Relaxed surfaces of ZrC53 (F-43m)

Miller indices refer to the conventional cell with roughly a = 10.9 Å. A slab's termination, or an adsorbate's site, needn't be the most stable one. Unless it was free, the lattice is the bulk crystal's, which may come from another functional.

A (110) slab (159 C and 3 Zr atoms), relaxed in r2SCAN with the first 56 atoms held:
162
Lattice="7.6938 0 0 0 10.8807 0 0 0 27.8178" pbc="T T F"
C 0 9.768 11.636
C 3.847 4.328 12.335
C 2.568 0 12.63
C 5.126 0 12.63
C 1.291 0.901 12.627
C 3.847 0.906 12.628
C 6.403 0.901 12.627
C 0 3.629 12.624
C 2.563 3.597 12.586
C 5.131 3.597 12.586
C 1.282 4.54 12.618
C 6.411 4.54 12.618
C 0 7.249 12.62
C 2.524 7.284 12.625
C 5.169 7.284 12.625
C 1.295 8.16 12.614
C 3.847 8.166 12.635
C 6.399 8.16 12.614
C 0 10.854 12.669
C 1.285 1.812 13.909
C 3.847 1.808 13.909
C 6.409 1.812 13.909
C 0 2.72 13.909
C 2.573 2.714 13.909
C 5.121 2.714 13.909
Zr 3.847 5.44 13.909
C 1.24 5.467 13.909
C 6.454 5.467 13.909
C 0 6.329 13.909
C 2.273 6.553 13.909
C 5.42 6.553 13.909
C 1.289 9.072 13.909
C 3.847 9.072 13.909
C 6.405 9.072 13.909
C 0 9.992 13.909
C 2.566 9.975 13.909
C 5.128 9.975 13.909
C 0 10.854 15.149
C 2.568 0 15.188
C 5.126 0 15.188
C 1.291 0.901 15.191
C 3.847 0.906 15.19
C 6.403 0.901 15.191
C 0 3.629 15.194
C 2.563 3.597 15.231
C 5.131 3.597 15.231
C 1.282 4.54 15.2
C 6.411 4.54 15.2
C 0 7.249 15.198
C 2.524 7.284 15.193
C 5.169 7.284 15.193
C 1.295 8.16 15.204
C 3.847 8.166 15.183
C 6.399 8.16 15.204
C 3.847 4.328 15.482
C 0 9.768 16.182
C 0 3.714 7.824
C 2.568 3.707 7.816
C 5.126 3.707 7.816
C 1.284 4.418 7.812
C 3.847 4.42 7.828
C 6.41 4.418 7.812
C 2.574 2.301 8.282
C 5.12 2.301 8.282
C 0 2.349 8.408
C 1.283 5.782 8.383
C 3.847 5.8 8.368
C 6.41 5.782 8.383
C 3.847 1.658 8.597
C 1.301 1.741 8.747
C 6.393 1.741 8.747
C 0 6.342 8.804
C 2.567 6.367 8.774
C 5.126 6.367 8.774
Zr 0 10.095 9.262
C 3.847 0.527 9.579
C 2.559 7.387 9.925
C 5.134 7.387 9.925
C 1.409 0.892 9.999
C 6.285 0.892 9.999
C 0 7.289 10.027
C 2.569 0.019 10.106
C 5.124 0.019 10.106
C 3.847 8.135 10.136
C 1.248 8.204 10.064
C 6.446 8.204 10.064
C 0 3.711 10.369
C 2.534 3.7 10.357
C 5.16 3.7 10.357
C 1.288 4.394 10.39
C 6.406 4.394 10.39
C 3.847 4.373 10.533
C 1.264 1.724 11.33
C 6.43 1.724 11.33
C 0 2.606 11.345
C 2.545 2.574 11.317
C 5.149 2.574 11.317
C 1.281 5.517 11.349
C 6.413 5.517 11.349
C 3.847 5.586 11.319
C 0 6.372 11.347
C 3.847 9.072 11.325
C 2.574 9.987 11.34
C 5.12 9.987 11.34
C 2.545 6.395 11.358
C 5.148 6.395 11.358
C 1.283 9.045 11.369
C 6.41 9.045 11.369
C 3.847 1.812 11.451
C 3.847 1.812 16.367
C 1.283 9.045 16.449
C 6.41 9.045 16.449
C 1.264 1.724 16.488
C 6.43 1.724 16.488
C 0 2.606 16.472
C 2.545 2.574 16.5
C 5.149 2.574 16.5
C 1.281 5.517 16.469
C 6.413 5.517 16.469
C 3.847 5.586 16.499
C 0 6.372 16.471
C 2.545 6.395 16.459
C 5.148 6.395 16.459
C 3.847 9.072 16.493
C 2.574 9.987 16.478
C 5.12 9.987 16.478
C 3.847 4.373 17.284
C 0 3.711 17.449
C 1.288 4.394 17.428
C 6.406 4.394 17.428
C 2.534 3.7 17.461
C 5.16 3.7 17.461
C 2.569 0.019 17.712
C 5.124 0.019 17.712
C 3.847 8.135 17.681
C 1.409 0.892 17.819
C 6.285 0.892 17.819
C 0 7.289 17.79
C 1.248 8.204 17.754
C 6.446 8.204 17.754
C 2.559 7.387 17.893
C 5.134 7.387 17.893
C 3.847 0.527 18.238
Zr 0 10.095 18.556
C 0 6.342 19.013
C 2.567 6.367 19.044
C 5.126 6.367 19.044
C 1.301 1.741 19.071
C 6.393 1.741 19.071
C 3.847 1.658 19.221
C 0 2.349 19.41
C 1.283 5.782 19.435
C 3.847 5.8 19.449
C 6.41 5.782 19.435
C 2.574 2.301 19.535
C 5.12 2.301 19.535
C 0 3.714 19.994
C 2.568 3.707 20.002
C 5.126 3.707 20.002
C 1.284 4.418 20.006
C 3.847 4.42 19.99
C 6.41 4.418 20.006
